Relaxed crystal structures

CrTiN2 (R-3m), relaxed in r2SCAN:
{"group": "R-3m", "cell": {"a": 2.993, "c": 14.196}, "sites": [["Cr", "3a", 0, 0, 0], ["Ti", "3b", 0, 0, 0.5], ["N", "6c", 0, 0, 0.252]]}

TiCrRh2 (Fm-3m), relaxed in r2SCAN:
{"group": "Fm-3m", "cell": {"a": 6.125}, "sites": [["Cr", "4a", 0, 0, 0], ["Ti", "4b", 0.5, 0.5, 0.5], ["Rh", "8c", 0.25, 0.25, 0.25]]}
